Crystal record: YScBi2O8 (P2)

This crystal was derived from YBiO4 (P2/c; itself a constructed crystal) by replacing 50% of the Y by Sc in an ordered pattern.

r2SCAN: meta-GGA DFT (our DFT code), gave the structure
HSE06: hybrid DFT (our DFT code), relaxed for itself
PBEsol: plane-wave DFT (our DFT code), relaxed for itself

Computing times, on virtual CPUs of a shared AMD EPYC server
Method | k-points | One run
r2SCAN (our DFT code) | 5×5×5 | 96 s on 1 CPU
r2SCAN (VASP) | 5×5×5 | not given
PBEsol (our DFT code) | 5×5×5 | 52 s on 1 CPU
TASK (GPAW) | 5×5×5 | not given
mTASK (VASP) | 5×5×5 | not given
HSE06 (our DFT code) | 5×5×5 | 3.3 min on 2 CPUs
DD-r2SCANH+SOC (our DFT code) | 3×3×3 | 6 min on 4 CPUs
One run is the wall time to compute the 12-atom cell from scratch, at fixed geometry with those k-points, plus any analysis of its bands, orbitals and charges, which differs between methods. One run of DD-r2SCANH+SOC (our DFT code) leaves out the run for its permittivity.

Spin-orbit coupling is left out of the properties listed below, though the crystal holds Bi.

The crystal is monoclinic, P2 (No. 3), with a = 5.094 Å, b = 5.772 Å, c = 5.400 Å, β = 93.4°. Its sites are O 2e (0.770, 0.104, 0.174), 2e (0.233, 0.909, 0.346), 2e (0.260, 0.406, 0.306), 2e (0.713, 0.593, 0.192); Sc 1b (0, 0.176, 1/2); Y 1a (0, 0.806, 0); Bi 1d (1/2, 0.676, 1/2), 1c (1/2, 0.317, 0).

Property | r2SCAN | HSE06 | PBEsol
Band gap (eV) | 1.53 | 2.74 | 1.04
Formation energy (eV/atom) | −2.153 | −1.983 | −2.030
Volume per atom (Å³) | 13.21 | 13.14 | 13.04
Bulk modulus (GPa) | n/a | n/a | 77
Harmonic-mean electron mass (m_e) | 0.413 | n/a | 0.371
Shear modulus (GPa) | n/a | n/a | 40

In r2SCAN the gap is nearly direct; the valence edge is mainly O p; the conduction edge is mainly O p and Bi s. The machine-learned potential MACE-MPA-0 disagrees on the bulk modulus, giving 123 GPa. Local-orbital LDA in the program CP2K has no result, as its relaxation didn't settle in 14 steps.

At 0 K, r2SCAN finds no imaginary vibration at the zone centre. Its r2SCAN energy of mixing from YBiO4 and ScBiO4 in the P2/c structure is +25 meV/atom.